Relaxed structures from a DFT study of interstitial H in amorphous Ga2O3

They can include metastable forms and reference structures, such as a clean host or a free molecule. Learned potentials proposed many of the starting structures, and made any amorphous part.

A periodic cell (Ga72HO108, charge -1), relaxed in HSE06:
181
Lattice="12.8044 0 0 0 12.8044 0 0 0 12.8044" pbc="T T T"
O 8.507 9.35 0.063
O 0.137 11.754 0.087
Ga 8.006 1.931 0.214
O 10.274 12.105 0.175
O 6.252 1.326 0.265
O 11.56 2.021 0.347
Ga 2.889 7.637 0.28
O 5.362 11.111 0.458
Ga 1.851 12.642 0.478
O 11.777 8.806 0.686
Ga 11.691 0.241 0.836
O 3.675 2.507 0.822
O 4.328 6.392 0.794
Ga 8.733 11.143 0.768
Ga 9.926 8.614 1.049
O 3.997 8.924 1.085
Ga 7.244 4.989 1.226
Ga 12.576 7.214 1.191
O 2.452 10.995 1.259
O 1.55 7.412 1.49
Ga 5.315 2.268 1.608
O 0.921 3.394 1.728
O 6.802 6.684 1.811
O 8.609 1.7 1.942
O 5.825 4.037 2.01
Ga 5.089 7.643 1.983
O 7.466 11.818 2.042
O 1.939 0.741 2.103
O 9.716 10.197 2.135
Ga 5.955 10.795 2.194
H 11.03 3.489 2.273
O 11.703 5.942 2.319
O 8.76 4.712 2.369
Ga 2.394 2.509 2.511
O 6.326 9.038 2.614
O 12.083 0.241 2.655
O 9.437 7.645 2.685
Ga 9.609 3.035 2.759
Ga 0.168 4.651 2.795
Ga 2.949 10.579 2.924
O 5.669 1.137 2.996
Ga 7.637 7.794 2.975
Ga 10.005 5.923 3.056
Ga 7.606 0.588 3.251
Ga 4.679 4.853 3.262
O 4.583 11.363 3.307
O 3.409 3.643 3.428
Ga 1.609 7.679 3.399
O 12.752 8.418 3.389
O 1.447 5.835 3.515
O 4.606 6.718 3.608
Ga 0.936 0.279 3.692
O 2.999 8.883 3.692
Ga 9.518 10.713 3.843
O 9.345 12.546 3.797
Ga 10.942 0.558 4.087
O 1.796 11.456 4.11
O 1.839 1.725 4.421
O 7.7 2.231 4.389
O 10.325 2.278 4.424
O 0.075 3.832 4.4
Ga 4.988 12.795 4.48
O 7.402 7.223 4.726
O 6.778 12.4 4.703
O 5.754 4.42 4.811
O 10.069 5.264 4.757
Ga 12.188 9.237 4.857
O 10.943 10.601 5.007
Ga 3.921 8.024 5.14
O 8.225 10.111 5.06
O 12.385 0.202 5.165
Ga 6.142 2.675 5.332
Ga 1.21 5.562 5.308
O 5.504 9.236 5.522
O 4.783 1.482 5.603
Ga 11.505 3.828 5.595
Ga 6.266 5.966 5.583
O 2.054 7.259 5.595
Ga 7.247 8.736 5.806
Ga 8.867 2.12 5.852
O 10.898 8.301 5.94
Ga 2.119 10.906 5.851
Ga 1.589 2.655 5.975
O 0.737 9.593 6.034
Ga 7.736 11.729 6.113
O 3.922 11.904 6.107
O 12.38 5.563 6.173
O 2.204 4.429 6.332
Ga 9.144 5.169 6.341
O 4.843 6.826 6.34
O 8.917 0.389 6.473
O 3.19 9.437 6.514
O 9.899 3.495 6.622
O 12.66 2.785 6.755
O 7.249 2.727 6.87
O 7.495 5.634 6.91
Ga 10.425 9.86 6.892
Ga 4.859 10.285 6.927
Ga 12.385 12.441 6.887
Ga 11.543 6.945 6.959
Ga 3.993 0.681 7.233
O 1.357 12.001 7.165
Ga 1.643 8.367 7.251
O 6.304 11.395 7.338
O 2.606 1.911 7.4
O 7.728 8.306 7.523
O 8.924 10.91 7.477
O 10.108 6.055 7.661
O 11.72 10.932 7.667
O 11.208 0.704 7.868
Ga 2.541 5.177 8.007
O 12.791 7.708 8.039
Ga 4.635 7.322 8.103
O 2.829 6.981 8.216
Ga 9.542 12.659 8.218
O 5.431 0.962 8.386
Ga 12 2.306 8.411
Ga 6.908 2.078 8.54
O 3.934 4.051 8.487
O 5.028 9.051 8.499
Ga 7.63 6.685 8.629
O 10.309 9.158 8.716
O 1.856 9.453 8.935
Ga 8.448 9.468 8.922
Ga 1.771 11.313 8.874
O 3.264 12.376 8.949
O 7.971 0.583 9.03
Ga 2.337 2.7 9.113
O 5.784 6.255 9.098
Ga 6.499 12.175 9.075
Ga 10.226 5.026 9.238
O 0.718 1.738 9.331
O 10.776 3.301 9.31
O 1.448 4.401 9.275
O 8.425 5.238 9.499
Ga 11.437 10.626 9.503
Ga 5.264 4.478 9.601
Ga 12.302 7.761 9.836
O 7.053 10.463 9.769
O 6.695 3.345 9.875
O 9.944 11.688 9.855
O 8.188 7.918 9.986
O 0.33 11.72 9.955
O 11.172 6.326 10.165
Ga 5.585 9.414 10.297
Ga 3.817 0.313 10.537
O 1.043 7.023 10.485
Ga 2.415 8.52 10.481
O 3.436 2.152 10.551
Ga 0.231 0.601 10.715
O 11.268 0.98 10.744
O 5.559 12.553 10.67
O 12.046 9.387 10.754
O 3.919 9.887 10.89
Ga 0.826 5.204 10.998
Ga 7.888 4.455 11.129
O 3.461 7.223 11.335
Ga 9.655 12.802 11.325
Ga 10.78 2.725 11.361
O 12.38 3.771 11.385
O 4.725 4.68 11.351
O 9.071 1.762 11.575
O 9.783 4.389 11.559
O 6.053 8.204 11.608
Ga 7.918 7.791 11.829
Ga 5.166 6.493 11.903
Ga 3.518 3.415 12.02
Ga 10.745 5.904 11.96
O 7.087 5.975 12.023
O 3.125 12.255 11.991
O 1.916 4.225 12.148
O 1.749 9.206 12.137
O 7.995 12.111 12.116
O 1.16 1.276 12.177
Ga 0.064 9.935 12.399
Ga 6.233 12.422 12.358
O 12.442 6.062 12.574
O 9.567 7.086 12.703
Ga 3.654 10.456 12.667
Ga 0.459 2.934 12.786
O 7.524 3.665 12.778

A periodic cell (Ga72HO108, charge -1), relaxed in r2SCAN:
181
Lattice="12.8044 0 0 0 12.8044 0 0 0 12.8044" pbc="T T T"
Ga 0.45 2.961 0.003
O 8.528 9.338 0.08
O 0.119 11.755 0.067
O 6.191 1.287 0.249
Ga 7.954 1.882 0.189
O 10.254 12.128 0.207
Ga 2.929 7.574 0.286
O 11.517 2.099 0.424
O 5.314 11.058 0.452
Ga 1.834 12.622 0.491
O 11.81 8.784 0.7
Ga 11.688 0.286 0.811
O 3.688 2.516 0.847
O 4.387 6.348 0.8
Ga 8.739 11.117 0.783
Ga 12.594 7.158 1.118
Ga 9.958 8.592 1.062
O 3.999 8.884 1.108
Ga 7.253 4.989 1.19
O 2.414 10.96 1.267
O 1.561 7.356 1.467
Ga 5.333 2.258 1.624
O 0.941 3.359 1.759
O 6.843 6.625 1.897
O 8.439 1.664 1.958
Ga 5.123 7.609 1.998
O 7.43 11.728 2.045
O 1.972 0.704 2.121
O 5.917 3.994 2.125
O 11.797 5.815 2.232
O 9.735 10.174 2.155
Ga 5.906 10.713 2.18
O 8.893 4.655 2.334
Ga 2.437 2.468 2.509
O 12.096 0.249 2.625
O 6.359 8.986 2.623
O 9.495 7.579 2.678
Ga 0.351 4.679 2.84
Ga 2.927 10.595 2.94
O 5.649 1.104 3.013
Ga 7.696 7.756 3.03
Ga 8.917 3.01 3.133
Ga 10.145 5.882 3.071
Ga 7.539 0.447 3.213
Ga 4.685 4.855 3.309
O 4.578 11.341 3.318
O 3.381 3.67 3.42
Ga 1.628 7.716 3.355
O 12.738 8.369 3.395
O 1.565 5.882 3.567
O 4.595 6.726 3.62
Ga 0.918 0.293 3.705
O 2.995 8.903 3.717
O 9.335 12.566 3.761
Ga 9.555 10.729 3.858
Ga 10.909 0.67 3.987
O 1.753 11.456 4.117
O 10.314 2.41 4.218
O 1.888 1.698 4.437
O 7.706 2.244 4.411
O 0.182 3.86 4.445
Ga 4.957 12.781 4.514
O 6.765 12.407 4.739
O 10.43 5.409 4.793
O 7.437 7.232 4.787
Ga 12.2 9.241 4.849
O 5.611 4.422 4.934
H 8.054 4.665 4.925
O 10.982 10.638 5.013
O 12.32 0.309 5.139
O 8.246 10.126 5.069
Ga 3.954 8.01 5.155
Ga 6.113 2.713 5.397
Ga 1.327 5.606 5.368
O 5.506 9.265 5.513
O 4.79 1.492 5.629
Ga 11.601 3.979 5.646
Ga 6.347 5.916 5.674
O 2.129 7.287 5.669
Ga 7.247 8.756 5.835
Ga 8.884 2.149 5.949
O 10.886 8.315 5.91
Ga 2.115 10.913 5.855
Ga 1.612 2.678 5.966
O 0.74 9.596 6.033
Ga 9.031 5.128 6.122
Ga 7.751 11.727 6.129
O 3.919 11.929 6.088
O 2.314 4.423 6.34
O 12.556 5.573 6.339
O 4.9 6.84 6.371
O 8.954 0.397 6.458
O 9.964 3.507 6.585
O 3.192 9.479 6.551
O 12.693 2.816 6.776
Ga 12.354 12.477 6.845
O 7.265 2.708 6.897
Ga 11.523 6.938 6.913
Ga 10.439 9.861 6.895
Ga 4.861 10.285 6.945
O 7.467 5.66 7.096
O 1.334 12.038 7.141
Ga 3.986 0.686 7.252
Ga 1.643 8.378 7.272
O 6.303 11.404 7.347
O 2.605 1.915 7.413
O 10.062 6.017 7.519
O 8.937 10.932 7.49
O 7.739 8.357 7.552
O 11.715 10.966 7.664
O 11.211 0.729 7.891
Ga 2.587 5.181 8.03
O 12.75 7.763 8.011
Ga 4.668 7.315 8.136
Ga 9.562 12.661 8.233
O 2.855 6.99 8.276
O 5.428 0.969 8.413
Ga 12.014 2.332 8.423
O 3.974 4.037 8.509
O 5.056 9.056 8.511
Ga 6.911 2.069 8.58
Ga 7.649 6.694 8.673
O 10.329 9.159 8.719
Ga 1.751 11.324 8.85
O 1.835 9.464 8.938
Ga 8.466 9.487 8.94
O 3.264 12.369 8.933
O 7.979 0.571 9.039
Ga 2.342 2.694 9.124
Ga 10.221 5.016 9.075
Ga 6.497 12.165 9.088
O 5.779 6.291 9.233
O 10.75 3.296 9.318
O 1.47 4.4 9.282
O 0.72 1.734 9.354
Ga 11.459 10.63 9.508
Ga 5.294 4.479 9.629
O 8.482 5.271 9.588
Ga 12.279 7.758 9.805
O 7.073 10.473 9.802
O 6.731 3.345 9.898
O 9.948 11.678 9.875
O 8.215 7.934 10.011
O 0.327 11.721 9.961
O 11.175 6.278 10.083
Ga 5.605 9.405 10.312
O 1.044 7.036 10.445
Ga 3.8 0.294 10.542
Ga 2.417 8.486 10.462
O 3.422 2.135 10.577
Ga 0.234 0.599 10.737
O 5.538 12.519 10.675
O 11.269 0.975 10.82
O 12.037 9.374 10.766
O 3.922 9.852 10.879
Ga 0.829 5.208 10.981
Ga 7.933 4.425 11.16
O 3.466 7.182 11.34
Ga 9.64 12.792 11.338
Ga 10.772 2.731 11.412
O 12.399 3.741 11.359
O 4.755 4.651 11.385
O 9.04 1.751 11.564
O 6.074 8.198 11.638
O 9.777 4.34 11.71
Ga 7.946 7.786 11.847
Ga 10.737 5.884 11.883
Ga 5.195 6.479 11.882
Ga 3.515 3.414 12.036
O 3.079 12.218 11.976
O 7.125 5.96 12.086
O 1.773 9.208 12.134
O 7.975 12.105 12.146
O 1.131 1.282 12.228
O 1.921 4.253 12.175
Ga 0.076 9.927 12.394
Ga 6.198 12.372 12.369
O 12.452 6.069 12.469
O 9.607 7.085 12.681
Ga 3.591 10.4 12.654
O 7.451 3.619 12.783

A periodic cell (Ga72HO108, charge -1), relaxed in HSE06:
181
Lattice="12.8044 0 0 0 12.8044 0 0 0 12.8044" pbc="T T T"
Ga 0.45 2.945 0.004
O 8.532 9.329 0.079
O 0.121 11.738 0.09
Ga 7.957 1.893 0.197
O 10.257 12.12 0.212
O 6.204 1.285 0.255
Ga 2.931 7.59 0.287
O 11.527 2.082 0.424
O 5.328 11.067 0.455
Ga 1.833 12.615 0.492
O 11.804 8.768 0.693
Ga 11.692 0.272 0.817
O 3.696 2.516 0.843
O 4.384 6.362 0.795
Ga 8.742 11.105 0.783
Ga 12.594 7.145 1.103
Ga 9.954 8.581 1.059
O 4.005 8.888 1.109
Ga 7.251 4.979 1.199
O 2.436 10.966 1.275
O 1.557 7.351 1.46
Ga 5.332 2.249 1.626
O 0.941 3.373 1.754
O 6.832 6.609 1.904
O 8.434 1.663 1.964
Ga 5.119 7.606 2.001
O 7.437 11.717 2.047
O 1.959 0.712 2.116
O 5.914 3.986 2.124
O 11.8 5.819 2.233
O 9.723 10.156 2.159
Ga 5.912 10.709 2.18
O 8.894 4.643 2.338
Ga 2.426 2.473 2.505
O 12.096 0.247 2.631
O 6.364 8.978 2.609
O 9.481 7.558 2.661
Ga 0.351 4.683 2.846
Ga 2.936 10.601 2.95
O 5.654 1.093 3.008
Ga 7.689 7.742 3.025
Ga 8.915 3.001 3.14
Ga 10.145 5.873 3.064
Ga 7.541 0.439 3.208
Ga 4.689 4.85 3.312
Ga 1.621 7.727 3.337
O 4.589 11.338 3.321
O 3.382 3.673 3.401
O 12.746 8.394 3.403
O 1.549 5.898 3.576
O 4.587 6.721 3.613
Ga 0.918 0.295 3.706
O 2.991 8.902 3.715
O 9.338 12.557 3.761
Ga 9.549 10.723 3.859
Ga 10.91 0.659 3.99
O 1.77 11.468 4.126
O 10.3 2.389 4.217
O 1.867 1.713 4.431
O 7.702 2.249 4.415
O 0.167 3.862 4.441
Ga 4.971 12.779 4.516
O 6.774 12.41 4.738
O 10.421 5.404 4.784
O 7.426 7.24 4.782
O 5.618 4.424 4.933
H 8.044 4.669 4.925
Ga 12.202 9.243 4.864
O 10.971 10.623 5.015
O 12.318 0.29 5.14
O 8.241 10.129 5.074
Ga 3.952 8.007 5.152
Ga 6.119 2.718 5.401
Ga 1.337 5.628 5.374
O 5.498 9.262 5.518
O 4.801 1.492 5.623
Ga 11.606 4.001 5.651
Ga 6.356 5.916 5.674
O 2.145 7.295 5.683
Ga 7.239 8.76 5.832
Ga 8.883 2.15 5.943
O 10.898 8.322 5.931
Ga 2.115 10.917 5.863
Ga 1.603 2.687 5.964
O 0.745 9.596 6.04
Ga 9.038 5.128 6.122
Ga 7.753 11.732 6.132
O 3.925 11.938 6.093
O 2.298 4.43 6.346
O 12.556 5.597 6.315
O 4.912 6.846 6.364
O 8.948 0.405 6.463
O 9.965 3.507 6.567
O 3.19 9.493 6.557
O 12.691 2.832 6.776
Ga 12.353 12.473 6.849
O 7.266 2.708 6.899
Ga 11.529 6.946 6.931
Ga 10.433 9.87 6.898
Ga 4.861 10.287 6.944
O 7.484 5.675 7.088
Ga 3.99 0.695 7.245
O 1.329 12.029 7.15
Ga 1.652 8.384 7.28
O 6.303 11.404 7.346
O 2.606 1.92 7.407
O 10.083 6 7.517
O 7.727 8.361 7.547
O 8.936 10.942 7.488
O 11.709 10.968 7.667
O 11.21 0.729 7.886
Ga 2.589 5.175 8.036
O 12.759 7.762 8.025
Ga 4.668 7.317 8.124
Ga 9.56 12.665 8.233
O 2.862 6.981 8.27
O 5.429 0.968 8.407
Ga 12.009 2.334 8.415
O 3.973 4.038 8.514
O 5.047 9.055 8.512
Ga 6.907 2.071 8.579
Ga 7.642 6.697 8.672
O 10.31 9.178 8.719
O 1.847 9.463 8.949
Ga 8.451 9.488 8.93
Ga 1.748 11.323 8.858
O 3.251 12.377 8.945
O 7.973 0.575 9.032
Ga 2.339 2.687 9.122
Ga 10.22 5.018 9.082
Ga 6.496 12.169 9.084
O 5.779 6.287 9.211
O 0.713 1.738 9.346
O 10.76 3.304 9.311
O 1.477 4.393 9.286
Ga 11.446 10.627 9.507
Ga 5.292 4.486 9.627
O 8.484 5.282 9.589
Ga 12.301 7.748 9.819
O 7.059 10.473 9.791
O 6.733 3.359 9.885
O 9.954 11.694 9.874
O 8.204 7.939 10.002
O 0.322 11.723 9.962
O 11.174 6.285 10.081
Ga 5.598 9.402 10.308
Ga 3.8 0.292 10.547
O 1.055 7.021 10.457
Ga 2.419 8.495 10.477
O 3.416 2.132 10.575
Ga 0.227 0.604 10.725
O 5.542 12.531 10.675
O 11.267 0.977 10.824
O 12.046 9.373 10.757
O 3.926 9.854 10.895
Ga 0.832 5.191 10.984
Ga 7.931 4.438 11.159
O 3.47 7.197 11.346
Ga 9.644 12.787 11.349
Ga 10.774 2.726 11.418
O 12.397 3.734 11.368
O 4.747 4.657 11.379
O 9.049 1.742 11.585
O 6.076 8.191 11.622
O 9.778 4.338 11.692
Ga 7.946 7.786 11.836
Ga 10.732 5.883 11.873
Ga 5.192 6.482 11.887
Ga 3.518 3.41 12.032
O 3.09 12.224 11.989
O 7.12 5.962 12.084
O 1.765 9.202 12.142
O 7.982 12.091 12.148
O 1.12 1.264 12.223
O 1.918 4.231 12.168
Ga 0.071 9.919 12.396
Ga 6.21 12.376 12.363
O 12.442 6.059 12.462
O 9.604 7.084 12.665
Ga 3.611 10.414 12.666
O 7.461 3.627 12.782
